Relaxed structures: Fm-3m LaH2(111) on P-31c Ti6O(0001)

7 cells of LaH2(111) on 4 of Ti6O(0001), with [12-3] along [11-20]; the film is strained by −3.6% and −3.6% in the plane and +1.7% along its normal. The learned potential PET-MAD placed the film on the substrate, for up to three pairs of terminations. DFT then relaxed up to 6 Å on each side of the interface, with the rest of the substrate held and the rest of the film rigid, and the same atoms of each slab alone.

The interface (56 H, 28 La, 12 O and 72 Ti atoms), relaxed in r2SCAN+rVV10:
168
Lattice="10.1944 0 0 -5.0972 8.8286 0 0 0 40.32" pbc="T T F"
O 2.544 1.468 6.992
O 7.641 1.468 6.992
O -0.004 5.883 6.992
O 5.093 5.883 6.992
Ti 3.371 0.051 7.998
Ti 8.468 0.051 7.998
Ti 0.902 1.464 7.997
Ti 5.999 1.464 7.997
Ti 3.365 2.892 8
Ti 8.462 2.892 8
Ti 0.822 4.465 7.998
Ti 5.919 4.465 7.998
Ti -1.647 5.879 7.997
Ti 3.45 5.879 7.997
Ti 0.816 7.306 8
Ti 5.914 7.306 8
Ti -0.844 1.482 10.226
Ti 4.253 1.482 10.226
Ti 1.679 2.94 10.223
Ti 6.776 2.94 10.223
Ti -0.842 4.396 10.225
Ti 4.255 4.396 10.225
Ti -3.393 5.896 10.226
Ti 1.704 5.896 10.226
Ti -0.869 7.355 10.223
Ti 4.228 7.355 10.223
Ti -3.391 8.81 10.225
Ti 1.707 8.81 10.225
O -0.001 2.943 11.44
O 5.096 2.943 11.44
O -2.55 7.358 11.44
O 2.547 7.358 11.44
Ti 0.835 1.484 12.676
Ti 5.932 1.484 12.676
Ti -1.681 2.949 12.676
Ti 3.416 2.949 12.676
Ti 0.846 4.395 12.676
Ti 5.943 4.395 12.676
Ti -1.714 5.899 12.676
Ti 3.383 5.899 12.676
Ti -4.229 7.364 12.676
Ti 0.868 7.364 12.676
Ti -1.703 8.809 12.676
Ti 3.394 8.809 12.676
Ti 1.705 0.028 14.925
Ti 6.801 0.015 14.907
Ti 4.23 1.484 14.918
Ti 9.34 1.459 14.909
Ti 1.721 2.939 14.936
Ti 6.818 2.938 14.908
Ti -0.816 4.429 14.917
Ti 4.252 4.429 14.935
Ti 1.695 5.876 14.937
Ti 6.779 5.869 14.927
Ti -0.818 7.345 14.925
Ti 4.256 7.328 14.918
O 7.653 1.469 16.132
O 2.559 1.484 16.159
O 0.017 5.876 16.159
O 5.089 5.878 16.159
Ti 3.414 0 17.327
Ti -1.692 5.886 17.328
Ti 5.943 7.357 17.329
Ti 8.521 0.021 17.357
Ti 5.969 1.446 17.36
Ti 0.896 1.509 17.414
Ti 3.374 2.927 17.445
Ti 8.469 2.946 17.355
Ti 0.861 4.446 17.444
Ti 5.908 4.428 17.412
Ti 3.433 5.872 17.448
Ti 0.862 7.305 17.415
Ti 6.882 0.01 19.52
Ti 4.255 1.366 19.538
Ti 9.298 1.531 19.517
Ti 6.778 2.869 19.515
Ti -0.928 4.461 19.533
Ti 4.334 7.411 19.547
Ti 6.787 5.899 19.587
Ti -0.85 7.334 19.587
Ti -3.372 8.823 19.581
Ti 1.613 3.001 19.793
Ti 4.251 4.291 19.791
Ti 1.808 5.932 19.795
H -1.714 5.868 20.713
H -4.242 7.386 20.734
H -1.675 8.81 20.721
H 7.652 1.464 20.827
H 1.215 2.746 21.708
H 4.675 4.037 21.701
H 1.823 6.385 21.714
La -0.307 1.086 22.526
La 3.331 2.278 22.534
La 6.863 3.534 22.517
La 0.367 4.783 22.541
La 4.017 6.094 22.54
La -2.52 7.34 22.54
La 1.172 8.531 22.515
H 1.823 0.589 23.395
H 5.536 1.815 23.387
H -1.136 3.095 23.384
H 2.569 4.386 23.429
H 6.243 5.638 23.39
H -0.338 6.94 23.394
H 3.318 8.237 23.392
H -0.326 1.038 24.933
H 6.929 3.546 24.919
H 1.131 8.576 24.921
H 3.311 2.29 24.983
H 0.397 4.8 24.986
H 4.027 6.07 24.983
H -2.517 7.329 24.97
La 1.849 0.597 25.833
La 5.495 1.855 25.833
La -1.074 3.125 25.832
La 6.224 5.649 25.829
La -0.338 6.912 25.833
La 3.311 8.178 25.834
La 2.579 4.385 25.854
H 4.038 0.183 26.72
H 7.678 1.444 26.72
H 1.125 2.705 26.72
H 4.766 3.966 26.72
H -1.788 5.228 26.72
H 1.853 6.489 26.72
H 5.494 7.75 26.72
H 1.853 0.602 28.273
H 5.494 1.863 28.273
H -1.059 3.124 28.273
H 2.581 4.386 28.273
H 6.222 5.647 28.273
H -0.331 6.908 28.273
H 3.31 8.169 28.273
La 4.041 0.182 29.162
La 7.682 1.443 29.162
La 1.128 2.705 29.162
La 4.769 3.966 29.162
La -1.785 5.227 29.162
La 1.856 6.488 29.162
La 5.497 7.75 29.162
H -0.331 1.025 30.079
H 3.309 2.286 30.079
H 6.95 3.547 30.079
H 0.397 4.809 30.079
H 4.037 6.07 30.079
H -2.516 7.331 30.079
H 1.125 8.592 30.079
H 4.034 0.18 31.598
H 7.675 1.441 31.598
H 1.121 2.702 31.598
H 4.762 3.963 31.598
H -1.792 5.225 31.598
H 1.849 6.486 31.598
H 5.49 7.747 31.598
La -0.331 1.023 32.416
La 3.31 2.284 32.416
La 6.951 3.545 32.416
La 0.397 4.806 32.416
La 4.038 6.068 32.416
La -2.515 7.329 32.416
La 1.126 8.59 32.416
H 1.851 0.602 33.397
H 5.492 1.863 33.397
H -1.062 3.124 33.397
H 2.579 4.386 33.397
H 6.22 5.647 33.397
H -0.334 6.908 33.397
H 3.307 8.169 33.397

The strained slab of Fm-3m LaH2(111) alone (56 H and 28 La atoms), relaxed in r2SCAN+rVV10:
84
Lattice="10.1944 0 0 -5.0972 8.8286 0 0 0 25.6" pbc="T T F"
H 4.059 0.171 6.903
H 7.7 1.432 6.903
H 1.147 2.693 6.903
H 4.787 3.954 6.903
H -1.766 5.215 6.903
H 1.875 6.477 6.903
H 5.516 7.738 6.903
La -0.311 1.011 7.902
La 3.33 2.272 7.902
La 6.971 3.533 7.902
La 0.417 4.794 7.902
La 4.058 6.056 7.902
La -2.495 7.317 7.902
La 1.146 8.578 7.902
H 1.873 0.592 8.705
H 5.514 1.853 8.705
H -1.04 3.114 8.705
H 2.601 4.375 8.705
H 6.242 5.636 8.705
H -0.311 6.898 8.705
H 3.329 8.159 8.705
H -0.311 1.011 10.231
H 3.33 2.272 10.231
H 6.971 3.533 10.231
H 0.417 4.794 10.231
H 4.058 6.056 10.231
H -2.495 7.317 10.231
H 1.146 8.578 10.231
La 1.873 0.589 11.139
La 5.514 1.85 11.139
La -1.04 3.111 11.139
La 2.601 4.372 11.139
La 6.242 5.633 11.139
La -0.312 6.895 11.139
La 3.329 8.156 11.139
H 4.058 0.17 12.021
H 7.699 1.431 12.021
H 1.145 2.692 12.021
H 4.786 3.954 12.021
H -1.767 5.215 12.021
H 1.874 6.476 12.021
H 5.514 7.737 12.021
H 1.874 0.589 13.573
H 5.515 1.85 13.573
H -1.039 3.111 13.573
H 2.602 4.373 13.573
H 6.243 5.634 13.573
H -0.311 6.895 13.573
H 3.33 8.156 13.573
La 4.061 0.169 14.462
La 7.702 1.43 14.462
La 1.149 2.692 14.462
La 4.789 3.953 14.462
La -1.764 5.214 14.462
La 1.877 6.475 14.462
La 5.518 7.737 14.462
H -0.311 1.012 15.38
H 3.33 2.273 15.38
H 6.971 3.534 15.38
H 0.417 4.795 15.38
H 4.058 6.057 15.38
H -2.495 7.318 15.38
H 1.145 8.579 15.38
H 4.054 0.167 16.899
H 7.695 1.428 16.899
H 1.141 2.689 16.899
H 4.782 3.95 16.899
H -1.771 5.212 16.899
H 1.87 6.473 16.899
H 5.511 7.734 16.899
La -0.31 1.01 17.717
La 3.331 2.271 17.717
La 6.972 3.532 17.717
La 0.418 4.793 17.717
La 4.059 6.055 17.717
La -2.495 7.316 17.717
La 1.146 8.577 17.717
H 1.871 0.589 18.697
H 5.512 1.85 18.697
H -1.041 3.111 18.697
H 2.6 4.373 18.697
H 6.241 5.634 18.697
H -0.313 6.895 18.697
H 3.328 8.156 18.697

The interface (56 H, 28 La, 12 O and 72 Ti atoms), relaxed in r2SCAN+rVV10:
168
Lattice="10.1944 0 0 -5.0972 8.8286 0 0 0 40.32" pbc="T T F"
Ti 0.836 1.463 7.446
Ti 5.933 1.463 7.446
Ti -1.696 2.943 7.447
Ti 3.401 2.943 7.447
Ti 0.849 4.397 7.446
Ti 5.946 4.397 7.446
Ti -1.713 5.878 7.446
Ti 3.385 5.878 7.446
Ti -4.245 7.357 7.447
Ti 0.852 7.357 7.447
Ti -1.699 8.811 7.446
Ti 3.398 8.811 7.446
Ti 1.709 0.014 9.641
Ti 6.806 0.014 9.641
Ti 4.223 1.467 9.638
Ti 9.321 1.467 9.638
Ti 1.707 2.921 9.641
Ti 6.804 2.921 9.641
Ti -0.84 4.428 9.641
Ti 4.257 4.428 9.641
Ti 1.675 5.881 9.638
Ti 6.772 5.881 9.638
Ti -0.842 7.336 9.641
Ti 4.256 7.336 9.641
O 2.548 1.472 10.85
O 7.645 1.472 10.85
O -0.001 5.886 10.85
O 5.096 5.886 10.85
Ti 3.394 0.019 12.085
Ti 8.492 0.019 12.085
Ti 0.868 1.465 12.085
Ti 5.965 1.465 12.085
Ti 3.383 2.93 12.085
Ti 8.481 2.93 12.085
Ti 0.846 4.433 12.085
Ti 5.943 4.433 12.085
Ti -1.681 5.879 12.085
Ti 3.417 5.879 12.085
Ti 0.835 7.345 12.085
Ti 5.932 7.345 12.085
Ti -0.835 1.484 14.33
Ti 4.262 1.484 14.33
Ti 1.681 2.949 14.33
Ti 6.778 2.949 14.33
Ti -0.846 4.395 14.33
Ti 4.251 4.395 14.33
Ti -3.383 5.899 14.33
Ti 1.714 5.899 14.33
Ti -0.868 7.364 14.33
Ti 4.229 7.364 14.33
Ti -3.394 8.809 14.33
Ti 1.703 8.809 14.33
O -0.016 2.947 15.566
O 5.109 2.955 15.567
O -2.546 7.341 15.566
O 2.548 7.357 15.552
Ti 0.836 1.489 16.771
Ti 5.975 1.516 16.785
Ti 3.42 2.951 16.773
Ti 0.799 4.415 16.785
Ti 3.349 5.867 16.778
Ti 5.97 7.312 16.786
Ti 0.858 7.413 16.777
Ti -1.707 8.806 16.77
Ti 3.442 8.791 16.777
Ti -1.666 2.949 16.871
Ti 5.937 4.381 16.87
Ti -1.719 5.914 16.868
Ti 6.938 0.037 18.919
Ti 1.597 5.983 18.915
Ti 4.213 7.221 18.919
Ti 4.266 1.439 18.978
Ti 1.712 2.976 18.976
Ti -3.434 8.825 18.975
Ti -0.788 1.411 19.06
Ti 6.87 2.86 19.122
Ti 4.167 4.392 19.059
Ti -0.815 4.521 19.117
Ti 6.689 5.865 19.117
Ti -0.831 7.44 19.056
O 2.545 1.473 19.886
O 5.009 5.841 20.246
O -0.001 5.984 20.243
H 2.546 7.359 20.245
O 7.731 1.424 20.25
H 0.249 0.979 20.769
H 3.257 3.723 20.772
H -0.952 8.579 20.751
La 6.229 0.359 21.966
La 1.678 5.23 21.97
La 4.838 7.685 21.967
La 2.553 1.49 22.126
La -1.172 2.701 22.075
La 5.467 4.096 22.077
La -1.745 6.479 22.073
H 8.454 0.512 22.87
H 4.692 1.906 22.901
H 1.108 3.121 22.901
H -2.547 4.428 22.934
H 3.854 5.682 22.871
H 0.436 7.078 22.87
H -3.247 8.25 22.901
H 6.882 2.334 23.021
H -0.357 4.81 23.024
H 6.22 6.136 23.007
H 6.193 0.224 24.412
H 1.822 5.267 24.417
H 4.736 7.792 24.411
H -1.092 2.737 24.486
H 5.459 4.01 24.489
H -1.815 6.533 24.484
H 2.551 1.484 24.567
La 8.39 0.621 25.338
La 3.983 5.681 25.333
La 0.372 6.974 25.336
La 4.731 1.892 25.364
La 1.102 3.164 25.361
La -2.544 4.427 25.391
La -3.28 8.22 25.365
H 0.365 1.066 26.212
H 6.919 2.327 26.212
H 3.278 3.588 26.212
H -0.363 4.849 26.212
H 6.191 6.111 26.212
H 2.55 7.372 26.212
H -1.091 8.633 26.212
H 8.375 0.646 27.765
H 4.734 1.908 27.765
H 1.093 3.169 27.765
H -2.547 4.43 27.765
H 4.006 5.691 27.765
H 0.365 6.953 27.765
H -3.276 8.214 27.765
La 0.368 1.066 28.653
La 6.922 2.328 28.653
La 3.281 3.589 28.653
La -0.36 4.85 28.653
La 6.194 6.111 28.653
La 2.553 7.372 28.653
La -1.088 8.634 28.653
H 6.19 0.224 29.571
H 2.55 1.485 29.571
H -1.091 2.746 29.571
H 5.462 4.007 29.571
H 1.821 5.269 29.571
H -1.819 6.53 29.571
H 4.734 7.791 29.571
H 0.361 1.069 31.09
H 6.915 2.33 31.09
H 3.274 3.591 31.09
H -0.367 4.852 31.09
H 6.187 6.114 31.09
H 2.546 7.375 31.09
H -1.095 8.636 31.09
La 6.191 0.226 31.908
La 2.55 1.487 31.908
La -1.091 2.748 31.908
La 5.463 4.009 31.908
La 1.822 5.271 31.908
La -1.819 6.532 31.908
La 4.735 7.793 31.908
H 8.373 0.646 32.889
H 4.732 1.908 32.889
H 1.091 3.169 32.889
H -2.55 4.43 32.889
H 4.004 5.691 32.889
H 0.363 6.953 32.889
H -3.278 8.214 32.889
